Relaxed structures from a DFT study of randomly placed Ti vacancies in TiC (Fm-3m); 5.8 per 100 lattice sites, or 12% of the Ti sites

They can include metastable forms, forms that only their symmetry keeps from distorting, and reference structures, such as a clean host or a free molecule. Many lattices were held, and may come from another functional. Learned potentials proposed many of the starting structures, and made any amorphous part.

A periodic cell (104 C and 92 Ti atoms), relaxed in PBEsol with the lattice free:
196
Lattice="6.4412 -8.5756 6.4344 -10.7383 -6.4364 -0.003 4.2866 -6.4267 -10.7096" pbc="T T T"
C -4.301 -14.964 -8.593
Ti -0.023 -12.855 -8.578
Ti -4.292 -12.846 -8.584
C -2.15 -12.847 -8.576
C -4.279 -10.708 -8.603
Ti -2.147 -10.688 -8.617
C -0.02 -10.701 -8.589
Ti 2.133 -10.719 -8.582
C 2.15 -8.608 -8.585
Ti 4.295 -8.574 -8.583
Ti -0.006 -8.537 -8.614
C 4.338 -6.413 -8.588
C -2.149 -8.569 -8.495
Ti -2.162 -17.153 -6.453
Ti -4.304 -15.035 -6.474
C -2.162 -15.017 -6.454
C -4.297 -12.866 -6.455
Ti -2.158 -12.865 -6.453
C 4.295 -12.86 -6.465
Ti 6.461 -12.887 -6.454
Ti 4.322 -10.724 -6.476
C -0.014 -8.554 -6.481
C 4.298 -8.577 -6.461
C -4.274 -8.529 -6.466
Ti -2.156 -8.55 -6.531
Ti 4.277 -6.433 -6.465
Ti 2.167 -4.305 -6.451
C -0.008 -17.135 -6.441
Ti -0.01 -14.998 -6.442
C 2.14 -14.998 -6.438
C -0.013 -12.853 -6.442
Ti 2.119 -12.845 -6.438
C -6.428 -10.71 -6.431
Ti -4.287 -10.698 -6.416
C -2.163 -10.675 -6.359
Ti -0.029 -10.668 -6.39
C 2.113 -10.704 -6.424
C 6.438 -10.735 -6.394
Ti 2.123 -8.552 -6.444
Ti 0.025 -6.446 -6.445
C 2.132 -6.437 -6.376
C -0.012 -19.296 -4.298
Ti 2.177 -19.27 -4.306
C -2.144 -17.142 -4.291
Ti -0.025 -17.143 -4.304
C 2.091 -17.139 -4.303
C 6.523 -17.114 -4.27
C -4.284 -15.011 -4.288
Ti -2.149 -14.981 -4.267
C -0.024 -14.97 -4.284
Ti 2.164 -15.01 -4.316
Ti 6.441 -15.004 -4.284
C 8.606 -14.995 -4.267
C 4.276 -14.94 -4.313
Ti -4.292 -12.9 -4.297
C 6.46 -12.866 -4.284
Ti 8.588 -12.876 -4.289
C -2.162 -12.819 -4.319
Ti -0.038 -12.848 -4.266
C 2.145 -12.844 -4.301
Ti 4.291 -12.843 -4.312
Ti -6.408 -10.774 -4.279
C -4.299 -10.835 -4.307
Ti -2.207 -10.787 -4.28
Ti 2.141 -10.687 -4.311
C 4.299 -10.727 -4.3
Ti 6.451 -10.728 -4.287
C 2.214 -8.574 -4.301
Ti 4.31 -8.582 -4.311
Ti 2.147 -6.462 -4.293
C 4.286 -6.454 -4.304
C -0.048 -6.39 -4.283
Ti -2.023 -6.317 -4.261
C 2.181 -4.267 -4.283
Ti 0.033 -4.247 -4.295
C -0.097 -10.713 -4.23
C -6.308 -8.526 -4.188
C -5.194 -8.615 -3.482
C -4.074 -8.429 -2.713
C -2.897 -9.266 -2.496
Ti -0.009 -19.31 -2.155
Ti 2.166 -17.153 -2.209
C -2.14 -15.062 -2.151
Ti -0.028 -14.978 -2.163
C 2.157 -15.002 -2.17
Ti 4.293 -15.024 -2.221
C 6.37 -15.006 -2.169
C 4.293 -12.861 -2.153
Ti 2.166 -12.848 -2.177
C -6.443 -10.821 -2.164
Ti -4.429 -10.84 -2.157
C 2.145 -10.712 -2.17
C -8.615 -8.573 -2.17
Ti 2.157 -8.587 -2.186
C 2.134 -6.455 -2.18
Ti 4.272 -6.473 -2.152
Ti 0.002 -6.45 -2.172
C -6.383 -6.318 -2.189
C -2.175 -6.328 -2.183
Ti 2.164 -4.272 -2.165
Ti -2.151 -4.247 -2.16
Ti -2.131 -17.153 -2.148
C 0.013 -17.139 -2.144
Ti -4.267 -15.007 -2.145
C -4.32 -12.858 -2.14
Ti 6.459 -12.89 -2.14
C 0.024 -12.814 -2.135
C 8.597 -12.816 -2.149
Ti 0.087 -10.699 -2.139
Ti 4.315 -10.731 -2.147
C 6.449 -10.725 -2.144
C 0.045 -8.598 -2.112
C 4.309 -8.59 -2.149
Ti -4.303 -6.301 -2.071
C 0.016 -4.274 -2.145
Ti -0.006 -2.112 -2.142
C -2.267 -8.954 -1.295
Ti 2.163 -14.996 -0.137
C -4.384 -10.719 -0.068
C 2.156 -8.578 -0.055
C -4.297 -6.447 -0.061
C 2.154 -4.296 -0.069
C -2.116 -17.146 0.015
Ti 0.058 -17.129 -0.027
C -4.271 -15.009 -0.012
Ti -2.139 -15.004 -0.025
C 0.04 -14.994 0.013
Ti -4.251 -12.852 -0.039
C -2.147 -12.913 0.014
C 2.17 -12.888 -0.04
Ti 4.28 -12.868 0.022
C 6.466 -12.862 -0.013
Ti 0.006 -12.837 -0.016
Ti -6.493 -10.742 0
C 0.099 -10.725 -0.021
Ti 2.192 -10.719 0.026
C 4.299 -10.728 0.009
Ti 6.463 -10.717 0.002
Ti -8.565 -8.595 -0.013
C -6.451 -8.589 0.037
Ti -4.389 -8.623 0
C -2.17 -8.611 -0.045
Ti 0.054 -8.601 -0.03
Ti 4.291 -8.571 0.002
Ti -6.441 -6.46 -0.039
Ti 2.147 -6.455 0.013
C 4.268 -6.455 0.007
C -8.55 -6.442 -0.036
Ti -2.149 -6.385 -0.039
C 0.002 -6.446 -0.02
C -6.439 -4.313 -0.003
C -2.138 -4.289 -0.008
Ti 0.024 -4.296 -0.003
Ti -4.309 -4.222 0.006
Ti -2.113 -2.115 0.008
C 0.007 -2.139 -0.002
C 4.268 -15.023 0.062
C -2.099 -14.994 2.146
C -4.274 -12.862 2.13
C 4.356 -12.887 2.145
Ti -2.161 -12.812 2.12
C -0.054 -12.845 2.114
C -6.4 -10.747 2.136
Ti -4.278 -10.728 2.108
Ti 0.008 -10.698 2.079
C 6.47 -10.703 2.148
Ti -6.481 -8.619 2.136
C -4.296 -8.582 2.081
Ti -2.166 -8.593 2.118
C -0.081 -8.581 2.079
C 4.362 -8.572 2.091
C 2.164 -6.531 2.142
Ti 4.282 -6.465 2.149
C -2.166 -6.429 2.111
Ti 0.011 -6.439 2.122
C -0.039 -4.307 2.125
Ti -2.12 -17.147 2.172
Ti -4.304 -15.001 2.158
Ti -0.09 -14.91 2.164
C -2.168 -10.696 2.168
Ti 4.286 -10.67 2.165
C 2.187 -10.63 2.153
C 0.027 -10.691 4.172
C -4.222 -14.996 4.291
Ti -2.12 -15.019 4.291
Ti -4.301 -12.885 4.283
C -2.137 -12.831 4.281
Ti 0.035 -12.784 4.28
C 2.145 -12.813 4.342
Ti -2.135 -10.709 4.291
Ti 2.15 -10.658 4.269
C 4.3 -10.734 4.281
Ti -0.001 -8.575 4.259
C 4.286 -6.417 4.269
C 2.084 -8.587 4.351
Ti -4.294 -14.997 6.418

A periodic cell (104 C and 92 Ti atoms), relaxed in PBEsol with the lattice free:
196
Lattice="6.435 -8.5906 6.4339 -10.7009 -6.4321 -0.0095 4.2767 -6.4414 -10.7075" pbc="T T T"
C -4.27 -14.982 -8.601
Ti -4.269 -12.865 -8.592
C -2.131 -12.868 -8.587
Ti -0.007 -12.876 -8.586
C -4.262 -10.724 -8.608
Ti -2.135 -10.706 -8.619
C -0.012 -10.714 -8.588
Ti 2.135 -10.731 -8.575
C 2.149 -8.62 -8.579
Ti 4.29 -8.589 -8.579
Ti -0.003 -8.547 -8.61
C 4.324 -6.43 -8.585
C -2.141 -8.58 -8.497
Ti -2.142 -17.173 -6.464
C 0.008 -17.158 -6.452
Ti -4.281 -15.055 -6.48
C -2.141 -15.042 -6.469
Ti 0.006 -15.023 -6.456
C 2.149 -15.018 -6.458
C -4.278 -12.887 -6.463
Ti -2.14 -12.894 -6.466
C -0.002 -12.877 -6.451
C 4.291 -12.876 -6.457
Ti 4.311 -10.738 -6.465
Ti -2.148 -8.565 -6.53
C -0.014 -8.567 -6.482
C 4.284 -8.594 -6.455
C -4.258 -8.545 -6.468
Ti 4.263 -6.451 -6.46
Ti 2.122 -12.866 -6.439
Ti 6.451 -12.905 -6.448
C 6.425 -10.755 -6.389
C -6.402 -10.721 -6.431
Ti -4.269 -10.717 -6.424
C -2.148 -10.699 -6.372
Ti -0.022 -10.687 -6.393
C 2.11 -10.719 -6.418
Ti 2.115 -8.565 -6.44
Ti 0.019 -6.456 -6.44
C 2.121 -6.451 -6.369
Ti 2.159 -4.315 -6.444
C 0.004 -19.323 -4.303
Ti 2.188 -19.299 -4.31
C -2.127 -17.165 -4.297
Ti -0.011 -17.17 -4.31
C 2.102 -17.166 -4.308
C 6.519 -17.133 -4.266
C -4.269 -15.031 -4.293
Ti -2.137 -15.009 -4.274
C -0.011 -15.001 -4.294
Ti 2.168 -15.036 -4.323
C 4.274 -14.958 -4.309
Ti 6.433 -15.026 -4.278
C 8.595 -15.021 -4.265
Ti -4.274 -12.923 -4.305
C -2.149 -12.857 -4.336
Ti -0.027 -12.885 -4.271
C 2.141 -12.868 -4.3
Ti 4.283 -12.861 -4.304
C 6.447 -12.886 -4.28
Ti 8.571 -12.901 -4.286
C -4.259 -10.854 -4.311
Ti -6.373 -10.787 -4.278
Ti -2.186 -10.839 -4.308
Ti 2.122 -10.706 -4.303
C 4.28 -10.742 -4.292
Ti 6.434 -10.749 -4.283
C 2.176 -8.592 -4.286
Ti 4.281 -8.6 -4.302
Ti 2.124 -6.477 -4.285
C 4.269 -6.471 -4.298
C -0.062 -6.387 -4.279
Ti -2.031 -6.297 -4.273
C 2.178 -4.276 -4.277
Ti 0.033 -4.247 -4.292
C -0.098 -10.743 -4.225
C -6.206 -8.528 -4.152
C -5.132 -8.631 -3.393
C -3.978 -8.444 -2.642
C -2.798 -9.225 -2.467
Ti 0.005 -19.338 -2.159
Ti -2.115 -17.175 -2.152
Ti 2.175 -17.182 -2.215
C -2.126 -15.085 -2.156
Ti -4.257 -15.024 -2.151
Ti -0.02 -15.012 -2.169
C 2.16 -15.028 -2.175
Ti 4.29 -15.048 -2.219
C 6.363 -15.029 -2.166
Ti 2.162 -12.879 -2.176
C 4.282 -12.878 -2.151
C -6.396 -10.832 -2.17
Ti -4.366 -10.843 -2.177
C 2.099 -10.729 -2.162
C -8.572 -8.574 -2.177
Ti 2.082 -8.604 -2.189
C 2.097 -6.476 -2.176
Ti 4.259 -6.493 -2.15
Ti -0.035 -6.426 -2.159
C -6.362 -6.313 -2.191
C -2.183 -6.294 -2.19
Ti 2.165 -4.278 -2.165
Ti -2.143 -4.229 -2.158
C 0.026 -17.169 -2.147
C -4.293 -12.871 -2.149
C 0.019 -12.855 -2.139
Ti 6.445 -12.91 -2.135
C 8.579 -12.842 -2.145
Ti 0.054 -10.787 -2.114
Ti 4.293 -10.743 -2.145
C 6.426 -10.744 -2.141
C -0.289 -8.654 -2.056
C 4.263 -8.607 -2.146
Ti -4.285 -6.286 -2.071
C 0.018 -4.277 -2.143
Ti 0.001 -2.114 -2.141
C -1.676 -8.735 -1.606
C -2.094 -8.519 -0.222
Ti 2.166 -15.025 -0.142
Ti -4.221 -12.865 -0.053
C -4.304 -10.719 -0.095
Ti -4.295 -8.622 -0.05
C 2.149 -8.592 -0.075
C -4.276 -6.432 -0.066
C 2.171 -4.3 -0.071
C -2.093 -17.166 0.015
Ti 0.078 -17.156 -0.027
C -4.251 -15.024 -0.018
Ti -2.12 -15.028 -0.03
C 0.052 -15.022 0.011
C -2.126 -12.933 0.007
Ti 0.016 -12.87 -0.008
C 2.171 -12.913 -0.037
Ti 4.272 -12.883 0.018
C 6.456 -12.882 -0.01
C 0.091 -10.751 0.004
Ti -6.44 -10.743 -0.022
Ti 2.181 -10.738 0.026
C 4.285 -10.741 0.007
Ti 6.449 -10.736 0.004
Ti -8.52 -8.596 -0.023
C -6.393 -8.59 0.01
Ti 4.274 -8.586 -0.004
Ti -6.405 -6.466 -0.047
Ti 2.14 -6.465 0.008
C 4.264 -6.467 0.001
C -8.516 -6.444 -0.041
Ti -2.138 -6.384 -0.029
C 0.012 -6.439 -0.007
C -6.416 -4.308 -0.006
C -2.123 -4.272 -0.004
Ti 0.035 -4.295 0.006
Ti -4.293 -4.216 0.009
Ti -2.103 -2.109 0.012
C 0.018 -2.138 0.001
C 4.266 -15.047 0.058
Ti 0.064 -8.613 0.076
C -2.073 -15.012 2.142
C -4.247 -12.873 2.12
C -0.034 -12.866 2.117
C 4.347 -12.889 2.141
Ti -2.14 -12.829 2.119
C -6.36 -10.75 2.117
Ti -4.241 -10.732 2.093
Ti 0.019 -10.721 2.098
C 6.468 -10.718 2.148
Ti -6.44 -8.627 2.115
C -4.253 -8.59 2.052
Ti -2.143 -8.605 2.069
C -0.063 -8.587 2.11
C 4.348 -8.583 2.091
C 2.168 -6.534 2.144
Ti 4.279 -6.473 2.144
C -2.151 -6.431 2.109
Ti 0.024 -6.43 2.136
C -0.028 -4.304 2.132
Ti -2.091 -17.166 2.17
Ti -4.279 -15.012 2.152
Ti -0.066 -14.924 2.166
C -2.142 -10.716 2.162
Ti 4.284 -10.679 2.165
C 2.191 -10.644 2.157
C 0.037 -10.699 4.183
C -4.196 -15.008 4.285
Ti -2.095 -15.033 4.286
Ti -4.277 -12.896 4.276
C -2.117 -12.845 4.276
Ti 0.049 -12.795 4.282
C 2.155 -12.818 4.342
Ti -2.117 -10.718 4.282
Ti 2.158 -10.662 4.274
C 4.304 -10.736 4.284
Ti 0.007 -8.58 4.266
C 4.279 -6.427 4.266
C 2.094 -8.593 4.352
Ti -4.261 -15.008 6.41

A periodic cell (104 C and 92 Ti atoms), relaxed in PBEsol with the lattice free:
196
Lattice="-10.7522 0.0075 -6.4243 -4.2924 8.5678 8.5413 4.3026 8.6102 -8.5785" pbc="T T T"
C -6.456 8.627 -12.88
Ti -4.323 8.62 -12.88
C -4.314 8.622 -10.778
C 0.002 8.654 -10.754
C -6.446 6.469 -10.732
Ti -4.298 6.499 -10.714
Ti -6.423 8.631 -10.717
Ti -2.186 8.641 -10.727
C -6.449 10.769 -10.732
Ti -4.313 10.761 -10.716
Ti -8.612 4.315 -8.632
C -6.469 4.304 -8.607
C -4.299 6.387 -8.564
C -8.621 6.456 -8.614
Ti -6.422 6.475 -8.593
Ti -2.203 6.544 -8.582
Ti -8.626 8.607 -8.621
C -6.474 8.607 -8.573
Ti 0.008 8.645 -8.621
C 2.136 8.631 -8.609
C -2.121 8.662 -8.566
C -8.603 10.77 -8.601
Ti -6.412 10.758 -8.557
Ti -2.198 10.769 -8.578
C -4.322 10.864 -8.589
Ti -8.576 12.908 -8.59
C -6.439 12.918 -8.61
C -8.631 4.319 -6.465
Ti -6.515 4.291 -6.494
Ti -4.275 6.27 -6.495
Ti -8.642 6.455 -6.482
C -6.46 6.455 -6.483
C 2.149 6.487 -6.463
C -2.265 6.687 -6.499
C -8.578 8.604 -6.463
Ti -6.548 8.591 -6.52
C -0.003 8.633 -6.459
Ti -2.07 8.695 -6.452
C -6.471 10.615 -6.489
Ti -8.58 10.781 -6.47
C -2.129 10.766 -6.47
Ti 0.02 10.778 -6.474
C 2.149 10.77 -6.489
C -8.659 12.896 -6.465
Ti -2.172 12.892 -6.467
C -4.262 13.041 -6.467
Ti -8.569 15.015 -6.471
C -6.458 15.11 -6.46
Ti -8.623 2.171 -6.448
C -6.494 2.172 -6.449
C -4.32 4.276 -6.429
Ti -0.05 6.494 -6.431
Ti 2.15 8.607 -6.449
Ti 0.076 4.358 -4.41
C -10.639 8.624 -4.402
C -5.998 8.575 -4.39
C -2.111 8.729 -4.368
Ti -6.366 10.815 -4.444
Ti -2.174 10.786 -4.368
Ti -4.305 12.951 -4.4
Ti -10.762 2.155 -4.306
C -8.63 2.176 -4.297
Ti -6.512 2.165 -4.29
C -4.383 2.216 -4.346
C -10.765 4.318 -4.302
Ti -8.652 4.307 -4.299
C -6.486 4.311 -4.306
Ti -4.455 4.29 -4.345
Ti -6.591 6.355 -4.33
C 0.019 6.416 -4.34
Ti -10.787 6.532 -4.287
C -8.631 6.488 -4.295
C -4.368 6.513 -4.343
Ti 2.164 6.475 -4.317
C -4.926 7.728 -4.349
Ti -8.664 8.617 -4.288
Ti -0.009 8.613 -4.329
C 2.149 8.614 -4.321
Ti -10.751 10.714 -4.324
C -8.564 10.74 -4.325
C 0.009 10.773 -4.324
Ti 2.157 10.764 -4.309
C -4.313 10.888 -4.307
C -10.75 12.89 -4.334
Ti -8.576 12.895 -4.35
C -6.433 12.914 -4.318
C -2.156 12.927 -4.338
Ti 0.002 12.888 -4.303
Ti -10.749 15.045 -4.341
C -8.593 15.033 -4.338
Ti -6.455 15.047 -4.35
C -4.295 15.109 -4.342
C -2.1 2.167 -2.588
Ti -2.167 8.593 -2.256
C -6.388 10.737 -2.283
Ti -4.299 10.769 -2.344
C -6.483 2.169 -2.151
Ti -4.324 2.186 -2.223
Ti -10.757 4.315 -2.166
C -4.278 4.338 -2.201
C -0.043 4.292 -2.235
C -2.184 6.429 -2.19
Ti -0.039 6.439 -2.232
C -10.768 6.462 -2.179
C -0.007 8.593 -2.21
Ti -6.331 8.662 -2.245
Ti -12.782 10.671 -2.188
Ti -8.537 10.718 -2.192
C -10.77 10.768 -2.209
C -2.172 10.754 -2.186
Ti 0.013 10.754 -2.203
Ti -10.72 12.898 -2.206
C -8.572 12.87 -2.183
Ti -6.431 12.886 -2.168
C -4.303 12.896 -2.161
Ti -2.176 12.897 -2.184
C -0.005 12.902 -2.191
Ti 0.004 15.023 -2.165
C -6.463 15.073 -2.178
Ti -4.302 15.071 -2.199
C -2.161 15.058 -2.192
Ti 0.014 2.17 -2.133
C -8.611 4.331 -2.15
Ti -6.492 4.333 -2.133
Ti -2.156 4.335 -2.071
Ti -8.595 6.523 -2.141
C -6.445 6.489 -2.128
Ti -4.285 6.468 -2.145
C -8.401 8.642 -2.135
C -4.297 8.662 -1.944
C -4.285 2.177 -0.057
C -0.022 2.162 -0.063
C -2.156 4.294 -0.057
Ti -12.877 8.584 -0.056
C -2.116 8.578 -0.119
C -12.905 10.731 -0.075
Ti -10.754 10.724 -0.085
Ti -2.058 10.699 -0.062
C -0.015 10.731 -0.054
Ti -8.552 12.817 -0.054
C -6.421 12.941 -0.103
C -0.005 15.038 -0.053
Ti -2.156 2.151 -0.002
Ti -8.634 4.334 0.023
C -6.454 4.335 -0.017
Ti -4.313 4.278 -0.04
Ti -0.009 4.319 -0.018
C -12.884 6.443 -0.031
Ti -10.754 6.471 -0.026
C -8.591 6.518 -0.009
Ti -6.42 6.458 0.044
C -4.284 6.503 0.024
Ti -2.134 6.467 0.014
C -0.017 6.456 -0.035
C -10.726 8.598 0.004
Ti -4.128 8.568 0.016
Ti -0.008 8.59 -0.047
Ti -8.64 8.654 -0.007
C -8.641 10.73 -0.014
C -2.178 12.875 -0.046
Ti 0 12.886 -0.044
Ti -4.359 12.997 0.012
C -4.314 15.043 -0.044
Ti -2.153 15.041 -0.047
C -6.234 8.775 0.703
C -5.571 9.404 1.617
C -3.425 10.381 1.689
C -4.302 4.297 2.11
Ti -2.143 4.29 2.13
Ti -4.3 6.305 2.126
C -6.424 6.404 2.125
C -2.179 6.427 2.112
Ti -8.598 6.506 2.112
C -12.916 8.593 2.106
Ti -10.789 8.601 2.116
C -8.655 8.658 2.11
Ti -8.703 10.735 2.1
C -2.151 10.684 2.094
Ti -2.171 12.902 2.062
C -4.255 13.013 2.098
C -4.633 10.088 2.452
C -4.83 10.644 3.833
Ti -6.444 6.502 4.213
C -4.307 6.458 4.227
Ti -2.133 6.479 4.233
C -10.766 8.597 4.247
Ti -8.63 8.64 4.214
C -2.18 12.85 4.2
C -2.149 4.3 4.259
Ti -4.266 8.5 4.336
C -2.299 8.62 4.28
C -6.417 8.749 4.283
C -5.932 10.079 4.636
Ti -6.452 8.556 6.414
C -4.285 8.568 6.389
Ti -4.292 8.571 8.521

A periodic cell (104 C and 92 Ti atoms), relaxed in PBEsol with the lattice free:
196
Lattice="-0.0026 -8.5678 8.5752 -4.2988 8.5619 8.5706 -12.8638 -2.1345 -2.1325" pbc="T T T"
Ti -12.859 -4.277 0.026
C -12.86 -2.167 0.02
Ti -10.738 -2.096 -0.029
C -8.597 -2.133 -0.001
C -6.448 -0.01 -0.005
Ti -0.025 0.005 0.011
C -2.143 0 0.085
C -8.581 -4.27 2.111
Ti -12.864 -2.106 2.145
C -6.444 -2.148 2.149
Ti -4.288 -2.145 2.143
C -8.594 -0.011 2.094
C -4.299 -0.006 2.145
Ti -12.87 2.13 2.134
C -10.728 2.119 2.141
C -6.446 2.126 2.145
Ti -4.305 2.137 2.144
Ti -12.855 -6.412 2.159
C -12.859 -4.275 2.152
Ti -10.703 -4.277 2.174
Ti -6.455 -4.284 2.166
C -10.729 -2.125 2.165
Ti -8.589 -2.141 2.163
C -2.142 -2.142 2.157
C -12.875 0.007 2.223
Ti -10.738 0.003 2.155
Ti -6.461 -0.013 2.162
Ti -2.138 0.013 2.173
C -15.007 2.147 2.153
Ti -8.605 2.11 2.157
C -2.193 2.149 2.151
Ti -12.855 -8.545 4.313
C -8.588 -6.493 4.303
C -12.866 -6.399 4.295
Ti -10.721 -6.42 4.346
Ti -6.438 -6.397 4.284
Ti -12.89 -4.277 4.332
C -10.777 -4.265 4.304
C -6.383 -4.282 4.289
Ti -4.266 -4.278 4.299
C -2.137 -4.278 4.298
C -12.901 -2.128 4.315
Ti -10.713 -2.134 4.288
C -8.586 -2.124 4.279
Ti -6.441 -2.137 4.295
C -4.275 -2.145 4.29
Ti -2.14 -2.146 4.278
Ti -12.914 0.025 4.349
C -10.781 0.008 4.298
C -6.397 -0.02 4.286
Ti -4.292 -0.005 4.291
C -2.141 0.01 4.284
Ti -15.004 2.147 4.333
C -12.893 2.148 4.272
Ti -10.713 2.118 4.309
Ti -6.461 2.119 4.269
C -4.288 2.143 4.279
Ti -2.137 2.149 4.252
C -8.583 2.186 4.277
C -10.735 4.248 4.304
C -15.007 4.29 4.302
C -6.43 4.274 4.279
Ti -4.287 4.274 4.286
C -12.988 -8.669 6.321
C -8.475 -8.58 6.413
C -10.669 -6.374 6.429
Ti -8.58 -6.399 6.414
C -6.445 -6.409 6.427
Ti -4.272 -6.441 6.435
C -2.139 -6.359 6.446
Ti -10.704 -4.279 6.418
Ti -6.449 -4.28 6.406
C -4.278 -4.269 6.449
C -12.833 -4.174 6.44
Ti -12.891 -2.13 6.44
C -10.701 -2.134 6.421
Ti -8.578 -2.137 6.421
C -6.45 -2.144 6.415
C -2.134 -2.133 6.421
C -12.83 -0.069 6.449
Ti -10.697 0.022 6.423
Ti -6.457 0.012 6.431
C -4.292 0 6.446
C -10.666 2.132 6.418
Ti -8.554 2.125 6.431
C -6.441 2.122 6.369
Ti -4.293 2.134 6.444
C -2.158 2.149 6.449
C -15.072 2.244 6.443
Ti -6.433 4.244 6.446
Ti -15.012 4.294 6.44
Ti -10.731 4.308 6.41
C -8.561 4.274 6.43
C -4.296 4.263 6.442
C -12.844 4.386 6.415
C -6.433 6.364 6.438
C -8.58 -4.277 6.479
Ti -2.121 -4.242 6.488
Ti -4.279 -2.138 6.46
C -8.571 -0.002 6.495
Ti -2.158 0.003 6.453
C -15.078 6.383 6.465
C -10.666 6.399 6.477
Ti -8.585 -8.591 8.519
Ti -10.771 -6.467 8.518
Ti -12.886 -4.279 8.539
Ti -14.994 2.136 8.539
Ti -10.761 2.148 8.549
C -10.698 -8.563 8.562
Ti -4.284 -8.574 8.568
Ti -2.152 -6.451 8.58
C -12.866 -6.378 8.593
C -8.584 -6.435 8.563
Ti -6.443 -6.428 8.57
C -4.303 -6.441 8.563
C -2.169 -4.352 8.599
C -15.004 -4.275 8.607
C -10.731 -4.285 8.573
Ti -8.593 -4.293 8.601
C -6.438 -4.29 8.582
Ti -4.282 -4.259 8.575
Ti -6.451 -2.152 8.586
Ti -15.029 -2.145 8.574
C -12.886 -2.142 8.574
Ti -10.72 -2.134 8.576
C -8.584 -2.144 8.587
C -4.343 -2.14 8.574
C -15.009 0.011 8.607
Ti -12.882 0.026 8.558
C -10.741 0.009 8.566
Ti -8.567 0.02 8.595
C -6.445 -0.04 8.578
Ti -4.305 -0.012 8.573
C -2.172 0.033 8.576
C -12.884 2.136 8.59
C -8.637 2.144 8.585
C -4.289 2.127 8.575
Ti -8.568 4.246 8.573
C -15.005 4.289 8.566
Ti -12.879 4.298 8.552
C -10.738 4.283 8.559
C -6.423 4.312 8.576
Ti -4.311 4.26 8.573
Ti -10.744 6.407 8.564
C -8.58 6.428 8.569
Ti -6.446 6.442 8.559
C -4.315 6.436 8.564
Ti -15.013 -4.279 10.734
C -12.864 -4.273 10.729
Ti -10.738 -4.266 10.73
C -8.599 -4.278 10.727
Ti -6.436 -4.273 10.734
C -4.29 -4.274 10.712
Ti -2.117 -4.292 10.672
C -15.014 -2.14 10.733
Ti -12.852 -2.141 10.725
C -10.729 -2.141 10.666
Ti -8.608 -2.141 10.75
C -6.435 -2.146 10.719
Ti -4.275 -2.145 10.691
Ti -15.015 0.002 10.723
C -12.865 -0.016 10.732
Ti -10.736 -0.02 10.743
C -8.587 0.002 10.718
Ti -6.434 0.017 10.693
C -4.292 0.003 10.706
C -10.742 2.149 10.735
Ti -8.574 2.141 10.695
Ti -4.304 2.131 10.701
C -15.007 2.155 10.739
C -8.574 4.27 10.707
Ti -6.444 4.253 10.705
C -4.293 4.273 10.718
C -6.426 2.141 10.759
Ti -12.879 2.164 10.764
C -15.009 0.003 12.848
C -6.431 -0.007 12.813
Ti -12.845 -4.263 12.884
Ti -8.596 -4.258 12.864
Ti -15.015 -2.125 12.9
C -12.958 -2.146 12.878
C -8.511 -2.139 12.869
Ti -6.419 -2.126 12.874
C -4.298 -2.136 12.875
Ti -12.866 -0.057 12.903
C -10.731 0.013 12.866
Ti -8.575 -0.02 12.879
Ti -4.311 0.003 12.881
C -8.574 2.128 12.881
Ti -6.44 2.117 12.898
C -4.299 2.135 12.874
Ti -8.561 -2.137 14.989
Ti -4.326 -2.126 15.011
Ti -10.727 -0.046 14.981
C -8.646 -0.02 14.992
C -4.224 0.007 15.017
